Relaxed structures from a DFT study of HfCl4 adsorbed on α-cristobalite SiO2(101) with 4.9 Cl per nm²

They can include metastable forms and reference structures, such as a clean host or a free molecule. Learned potentials proposed many of the starting structures, and made any amorphous part.

A slab (Cl12H8HfO56Si32), relaxed in r2SCAN+rVV10 with the first 40 atoms held:
109
Lattice="12.8567 0 0 -2.0524 12.6918 0 0 0 30" pbc="T T F"
H 7.08 2.814 5
H 3.353 5.987 5
H -0.375 9.16 5
H 8.755 12.333 5
H 1.73 0.184 5.474
H 10.859 3.357 5.474
H 7.132 6.53 5.474
H 3.405 9.703 5.474
O 5.86 1.102 6.332
O 2.133 4.275 6.332
O 11.262 7.448 6.332
O 7.535 10.621 6.332
Si 6.589 2.542 6.355
Si 2.862 5.715 6.355
Si -0.866 8.888 6.355
Si 8.264 12.061 6.355
Si 2.254 0.294 6.843
O 9.267 0.518 6.773
Si 11.383 3.467 6.843
O 5.539 3.691 6.773
Si 7.656 6.64 6.843
O 1.812 6.864 6.773
Si 3.929 9.813 6.843
O 10.941 10.037 6.773
O 0 2.816 6.898
O 9.129 5.989 6.898
O 5.402 9.162 6.898
O 1.675 12.335 6.898
Si 5.232 0.017 7.345
O 2.383 1.84 7.29
Si 1.505 3.19 7.345
O 11.512 5.013 7.29
Si 10.634 6.363 7.345
O 7.785 8.186 7.29
Si 6.907 9.536 7.345
O 4.058 11.358 7.29
O 7.806 2.577 7.414
O 4.078 5.75 7.414
O 0.351 8.923 7.414
O 9.48 12.096 7.414
Si 9.104 1.719 7.845
Si 5.376 4.891 7.844
Si 1.648 8.065 7.841
Si 10.778 11.237 7.842
O 10.408 2.673 7.866
O 6.679 5.848 7.865
O 2.953 9.02 7.865
O -0.775 12.192 7.865
O 5.26 0.644 8.836
O 1.537 3.827 8.831
O 10.663 7.003 8.832
O 6.949 10.159 8.834
O 8.907 1.125 9.332
O 5.188 4.279 9.324
O 1.444 7.459 9.32
O 10.575 10.632 9.321
Si 4.753 0.384 10.345
Si 1.036 3.556 10.34
O 9.439 5.277 10.335
Si 10.162 6.723 10.341
Si 6.443 9.893 10.34
O 0.314 2.112 10.358
O 5.703 8.462 10.386
O 1.974 11.637 10.383
O 5.392 11.052 10.743
O 11.043 0.623 10.811
Si 9.568 1.278 10.801
O 3.718 1.538 10.785
O 7.315 3.788 10.831
Si 5.839 4.441 10.796
O -0.012 4.701 10.781
O 3.58 6.955 10.791
Si 2.106 7.615 10.785
O 9.117 7.867 10.798
O -0.147 10.126 10.796
Si -1.621 10.788 10.787
O 9.703 2.827 11.231
O 5.984 6 11.19
O 2.257 9.172 11.191
O -1.47 12.344 11.192
Si 12.537 0.98 11.313
Si 8.808 4.165 11.319
Si 5.064 7.313 11.316
Si 1.338 10.488 11.317
O 6.008 0.441 11.364
O 2.283 3.624 11.361
O 11.408 6.778 11.366
O 7.683 9.963 11.368
O 8.617 0.486 11.838
Si 3.56 2.759 11.836
O 4.878 3.684 11.841
Si -0.163 5.922 11.832
O 1.153 6.853 11.832
Si 8.966 9.099 11.839
O 10.285 10.023 11.834
Si 5.242 12.269 11.79
Cl 12.506 1.625 13.224
Cl 8.811 4.887 13.204
Cl 4.994 7.91 13.246
Cl 1.275 11.101 13.242
Cl 4.944 11.474 13.647
Cl 3.265 2.077 13.707
Cl -0.416 5.249 13.713
Cl 8.687 8.454 13.726
Cl 6.871 2.181 14.292
Cl 7.909 12.565 15.09
Hf 7.983 0.831 15.816
Cl 4.552 12.085 16.988
Cl 8.684 2.34 17.401

A slab (Cl12H8HfO56Si32), relaxed in r2SCAN+rVV10 with the first 40 atoms held:
109
Lattice="12.8567 0 0 -2.0524 12.6918 0 0 0 30" pbc="T T F"
H 7.08 2.814 5
H 3.353 5.987 5
H -0.375 9.16 5
H 8.755 12.333 5
H 1.73 0.184 5.474
H 10.859 3.357 5.474
H 7.132 6.53 5.474
H 3.405 9.703 5.474
O 5.86 1.102 6.332
O 2.133 4.275 6.332
O 11.262 7.448 6.332
O 7.535 10.621 6.332
Si 6.589 2.542 6.355
Si 2.862 5.715 6.355
Si -0.866 8.888 6.355
Si 8.264 12.061 6.355
Si 2.254 0.294 6.843
O 9.267 0.518 6.773
Si 11.383 3.467 6.843
O 5.539 3.691 6.773
Si 7.656 6.64 6.843
O 1.812 6.864 6.773
Si 3.929 9.813 6.843
O 10.941 10.037 6.773
O 0 2.816 6.898
O 9.129 5.989 6.898
O 5.402 9.162 6.898
O 1.675 12.335 6.898
Si 5.232 0.017 7.345
O 2.383 1.84 7.29
Si 1.505 3.19 7.345
O 11.512 5.013 7.29
Si 10.634 6.363 7.345
O 7.785 8.186 7.29
Si 6.907 9.536 7.345
O 4.058 11.358 7.29
O 7.806 2.577 7.414
O 4.078 5.75 7.414
O 0.351 8.923 7.414
O 9.48 12.096 7.414
Si 9.104 1.719 7.845
Si 5.376 4.891 7.844
Si 1.648 8.065 7.841
Si 10.778 11.237 7.842
O 10.408 2.673 7.866
O 6.679 5.848 7.865
O 2.953 9.02 7.865
O -0.774 12.192 7.865
O 5.259 0.643 8.837
O 1.538 3.826 8.831
O 10.662 7.002 8.832
O 6.948 10.158 8.835
O 8.909 1.126 9.333
O 5.188 4.279 9.324
O 1.445 7.459 9.32
O 10.575 10.632 9.322
Si 4.752 0.382 10.345
Si 1.036 3.553 10.34
O 9.438 5.276 10.337
Si 10.161 6.722 10.341
Si 6.443 9.891 10.341
O 0.313 2.109 10.353
O 5.703 8.46 10.386
O 1.974 11.634 10.384
O 5.391 11.05 10.744
O 11.042 0.623 10.819
Si 9.567 1.277 10.804
O 3.717 1.534 10.786
O 7.314 3.787 10.83
Si 5.838 4.44 10.796
O -0.013 4.697 10.783
O 3.58 6.954 10.793
Si 2.105 7.614 10.787
O 9.116 7.865 10.799
O -0.148 10.126 10.797
Si -1.622 10.788 10.788
O 9.7 2.826 11.235
O 5.983 5.998 11.191
O 2.255 9.17 11.194
O -1.471 12.343 11.195
Si 12.537 0.98 11.314
Si 8.805 4.164 11.32
Si 5.064 7.311 11.318
Si 1.336 10.486 11.319
O 6.007 0.439 11.365
O 2.281 3.618 11.364
O 11.408 6.777 11.365
O 7.682 9.961 11.369
O 8.613 0.484 11.838
Si 3.56 2.756 11.838
O 4.877 3.681 11.84
Si -0.164 5.92 11.833
O 1.152 6.849 11.832
Si 8.965 9.097 11.841
O 10.283 10.021 11.834
Si 5.24 12.267 11.79
Cl 12.519 1.635 13.223
Cl 8.805 4.888 13.205
Cl 4.995 7.908 13.248
Cl 1.273 11.101 13.244
Cl 4.94 11.469 13.646
Cl 3.274 2.075 13.71
Cl -0.42 5.25 13.714
Cl 8.686 8.453 13.727
Cl 6.91 2.16 14.326
Cl 7.954 12.498 15.016
Hf 8.062 0.786 15.801
Cl 4.66 12.04 17.007
Cl 8.829 2.273 17.375

A slab (Cl12H8HfO56Si32), relaxed in r2SCAN+rVV10 with the first 40 atoms held:
109
Lattice="12.8567 0 0 -2.0524 12.6918 0 0 0 30" pbc="T T F"
H 7.08 2.814 5
H 3.353 5.987 5
H -0.375 9.16 5
H 8.755 12.333 5
H 1.73 0.184 5.474
H 10.859 3.357 5.474
H 7.132 6.53 5.474
H 3.405 9.703 5.474
O 5.86 1.102 6.332
O 2.133 4.275 6.332
O 11.262 7.448 6.332
O 7.535 10.621 6.332
Si 6.589 2.542 6.355
Si 2.862 5.715 6.355
Si -0.866 8.888 6.355
Si 8.264 12.061 6.355
Si 2.254 0.294 6.843
O 9.267 0.518 6.773
Si 11.383 3.467 6.843
O 5.539 3.691 6.773
Si 7.656 6.64 6.843
O 1.812 6.864 6.773
Si 3.929 9.813 6.843
O 10.941 10.037 6.773
O 0 2.816 6.898
O 9.129 5.989 6.898
O 5.402 9.162 6.898
O 1.675 12.335 6.898
Si 5.232 0.017 7.345
O 2.383 1.84 7.29
Si 1.505 3.19 7.345
O 11.512 5.013 7.29
Si 10.634 6.363 7.345
O 7.785 8.186 7.29
Si 6.907 9.536 7.345
O 4.058 11.358 7.29
O 7.806 2.577 7.414
O 4.078 5.75 7.414
O 0.351 8.923 7.414
O 9.48 12.096 7.414
Si 9.104 1.719 7.845
Si 5.376 4.891 7.843
Si 1.648 8.065 7.841
Si 10.778 11.237 7.842
O 10.408 2.673 7.866
O 6.678 5.848 7.865
O 2.952 9.02 7.865
O -0.774 12.192 7.865
O 5.258 0.642 8.837
O 1.539 3.825 8.832
O 10.661 7.003 8.832
O 6.949 10.158 8.835
O 8.909 1.126 9.334
O 5.186 4.277 9.322
O 1.445 7.457 9.319
O 10.573 10.633 9.321
Si 4.75 0.379 10.345
O 0.313 2.104 10.347
Si 1.036 3.549 10.341
O 9.439 5.27 10.331
Si 10.159 6.718 10.34
Si 6.44 9.886 10.338
O 5.698 8.456 10.378
O 1.971 11.631 10.384
O 5.387 11.045 10.74
O 11.041 0.622 10.821
Si 9.565 1.275 10.805
O 3.715 1.532 10.785
O 7.312 3.784 10.826
Si 5.837 4.438 10.794
O -0.013 4.691 10.784
O 3.577 6.951 10.794
Si 2.103 7.611 10.786
O 9.113 7.86 10.799
O -0.152 10.123 10.796
Si -1.625 10.785 10.789
O 9.696 2.823 11.24
O 5.981 5.996 11.188
O 2.252 9.167 11.194
O -1.475 12.34 11.198
Si 12.537 0.98 11.313
Si 8.803 4.163 11.318
Si 5.062 7.309 11.314
Si 1.333 10.484 11.318
O 6.005 0.437 11.363
O 2.279 3.612 11.367
O 11.405 6.771 11.364
O 7.676 9.952 11.371
O 8.612 0.477 11.835
Si 3.561 2.752 11.839
O 4.877 3.679 11.838
Si -0.166 5.915 11.833
O 1.149 6.846 11.83
Si 8.961 9.091 11.841
O 10.278 10.017 11.832
Si 5.237 12.262 11.785
Cl 12.524 1.644 13.219
Cl 8.797 4.894 13.199
Cl 4.998 7.91 13.243
Cl 1.268 11.098 13.243
Cl 4.926 11.458 13.64
Cl 3.287 2.07 13.712
Cl -0.423 5.249 13.715
Cl 8.687 8.445 13.728
Cl 7.012 2.12 14.378
Cl 8.013 12.328 14.91
Hf 8.174 0.663 15.767
Cl 4.773 11.945 17.007
Cl 9.052 2.087 17.342

A slab (Cl12H8HfO56Si32), relaxed in r2SCAN+rVV10 with the first 40 atoms held:
109
Lattice="12.8567 0 0 -2.0524 12.6918 0 0 0 30" pbc="T T F"
H 7.08 2.814 5
H 3.353 5.987 5
H -0.375 9.16 5
H 8.755 12.333 5
H 1.73 0.184 5.474
H 10.859 3.357 5.474
H 7.132 6.53 5.474
H 3.405 9.703 5.474
O 5.86 1.102 6.332
O 2.133 4.275 6.332
O 11.262 7.448 6.332
O 7.535 10.621 6.332
Si 6.589 2.542 6.355
Si 2.862 5.715 6.355
Si -0.866 8.888 6.355
Si 8.264 12.061 6.355
Si 2.254 0.294 6.843
O 9.267 0.518 6.773
Si 11.383 3.467 6.843
O 5.539 3.691 6.773
Si 7.656 6.64 6.843
O 1.812 6.864 6.773
Si 3.929 9.813 6.843
O 10.941 10.037 6.773
O 0 2.816 6.898
O 9.129 5.989 6.898
O 5.402 9.162 6.898
O 1.675 12.335 6.898
Si 5.232 0.017 7.345
O 2.383 1.84 7.29
Si 1.505 3.19 7.345
O 11.512 5.013 7.29
Si 10.634 6.363 7.345
O 7.785 8.186 7.29
Si 6.907 9.536 7.345
O 4.058 11.358 7.29
O 7.806 2.577 7.414
O 4.078 5.75 7.414
O 0.351 8.923 7.414
O 9.48 12.096 7.414
Si 9.103 1.718 7.841
Si 5.375 4.891 7.842
Si 1.649 8.064 7.844
Si 10.779 11.238 7.845
O 10.407 2.674 7.866
O 6.679 5.847 7.866
O 2.954 9.018 7.866
O -0.774 12.193 7.866
O 5.267 0.654 8.833
O 1.543 3.827 8.83
O 10.675 6.984 8.837
O 6.934 10.161 8.837
O 8.901 1.107 9.318
O 5.171 4.284 9.32
O 1.441 7.469 9.327
O 10.59 10.639 9.332
Si 4.76 0.373 10.339
O 0.302 2.11 10.34
Si 1.032 3.551 10.335
Si 10.166 6.719 10.343
Si 6.422 9.898 10.344
O 1.983 11.62 10.331
O 9.416 5.291 10.379
O 5.695 8.458 10.381
O 11.034 0.611 10.8
Si 9.56 1.269 10.785
O 3.711 1.514 10.79
O 7.302 3.779 10.798
Si 5.827 4.438 10.788
O -0.012 4.703 10.766
O 3.57 6.956 10.8
Si 2.096 7.618 10.797
O 9.124 7.885 10.752
O -0.147 10.144 10.846
Si -1.62 10.801 10.807
O 5.385 11.051 10.78
O 9.708 2.827 11.183
O 5.972 5.994 11.196
O 2.245 9.171 11.216
O -1.482 12.354 11.221
Si 12.52 0.99 11.309
Si 8.788 4.14 11.315
Si 5.056 7.313 11.318
Si 1.354 10.508 11.317
O 5.999 0.429 11.373
O 2.275 3.603 11.363
O 11.4 6.773 11.381
O 7.671 9.958 11.368
O 8.604 0.509 11.832
Si 3.557 2.743 11.834
O 4.875 3.67 11.831
Si -0.168 5.91 11.834
O 1.145 6.844 11.839
Si 8.96 9.099 11.799
O 10.268 10.029 11.842
Si 5.237 12.27 11.836
Cl 12.472 1.677 13.205
Cl 8.73 4.741 13.244
Cl 4.995 7.93 13.242
Cl 1.375 11.225 13.206
Cl 3.288 2.09 13.72
Cl -0.424 5.187 13.696
Cl 8.65 8.335 13.662
Cl 4.999 11.587 13.715
Cl -0.752 8.676 14.371
Cl 9.436 11.476 14.981
Hf 10.641 9.699 15.841
Cl 9.357 8.197 17.037
Cl -0.836 10.669 17.401

A slab (Cl12H8HfO56Si32), relaxed in r2SCAN+rVV10 with the first 40 atoms held:
109
Lattice="12.8567 0 0 -2.0524 12.6918 0 0 0 30" pbc="T T F"
H 7.08 2.814 5
H 3.353 5.987 5
H -0.375 9.16 5
H 8.755 12.333 5
H 1.73 0.184 5.474
H 10.859 3.357 5.474
H 7.132 6.53 5.474
H 3.405 9.703 5.474
O 5.86 1.102 6.332
O 2.133 4.275 6.332
O 11.262 7.448 6.332
O 7.535 10.621 6.332
Si 6.589 2.542 6.355
Si 2.862 5.715 6.355
Si -0.866 8.888 6.355
Si 8.264 12.061 6.355
Si 2.254 0.294 6.843
O 9.267 0.518 6.773
Si 11.383 3.467 6.843
O 5.539 3.691 6.773
Si 7.656 6.64 6.843
O 1.812 6.864 6.773
Si 3.929 9.813 6.843
O 10.941 10.037 6.773
O 0 2.816 6.898
O 9.129 5.989 6.898
O 5.402 9.162 6.898
O 1.675 12.335 6.898
Si 5.232 0.017 7.345
O 2.383 1.84 7.29
Si 1.505 3.19 7.345
O 11.512 5.013 7.29
Si 10.634 6.363 7.345
O 7.785 8.186 7.29
Si 6.907 9.536 7.345
O 4.058 11.358 7.29
O 7.806 2.577 7.414
O 4.078 5.75 7.414
O 0.351 8.923 7.414
O 9.48 12.096 7.414
Si 9.104 1.719 7.844
Si 5.377 4.891 7.844
Si 1.649 8.065 7.842
Si 10.778 11.237 7.842
O 10.408 2.673 7.866
O 6.679 5.847 7.865
O 2.953 9.02 7.865
O -0.775 12.193 7.865
O 5.267 0.64 8.838
O 1.532 3.818 8.834
O 10.669 7.011 8.828
O 6.943 10.157 8.835
O 8.9 1.132 9.333
O 5.188 4.28 9.324
O 1.449 7.458 9.321
O 10.576 10.628 9.319
Si 1.034 3.556 10.345
O 9.438 5.275 10.305
Si 10.162 6.724 10.332
Si 6.441 9.906 10.346
Si 4.769 0.387 10.353
O 0.312 2.114 10.387
O 5.696 8.475 10.401
O 1.979 11.644 10.393
O 11.037 0.622 10.796
Si 9.562 1.277 10.801
O 3.732 1.547 10.778
O 7.31 3.79 10.836
Si 5.833 4.449 10.797
O -0.012 4.705 10.777
O 3.58 6.955 10.803
Si 2.107 7.618 10.788
O 9.11 7.857 10.797
O -0.14 10.129 10.79
Si -1.617 10.782 10.785
O 5.406 11.073 10.754
O 9.706 2.832 11.229
O 5.987 6.007 11.185
O 2.26 9.174 11.19
O -1.477 12.337 11.193
Si 12.525 0.969 11.319
Si 8.81 4.164 11.287
Si 5.064 7.319 11.326
Si 1.342 10.491 11.319
O 6.015 0.445 11.379
O 2.285 3.63 11.36
O 11.399 6.771 11.367
O 7.693 9.964 11.363
O 8.616 0.505 11.849
Si 3.561 2.763 11.832
O 4.873 3.697 11.845
Si -0.165 5.923 11.831
O 1.145 6.86 11.832
Si 8.967 9.093 11.835
O 10.294 10.006 11.829
Si 5.246 12.269 11.831
Cl 12.456 1.575 13.245
Cl 8.834 4.96 13.161
Cl 1.269 11.093 13.247
Cl 5.002 7.895 13.262
Cl 3.251 2.073 13.698
Cl -0.419 5.239 13.708
Cl 8.685 8.45 13.724
Cl 4.985 11.512 13.68
Cl 6.785 2.333 14.322
Cl 10.267 2.924 15.823
Hf 8.002 3.298 16.03
Cl 7.512 5.536 16.32
Cl 7.344 2.234 17.955
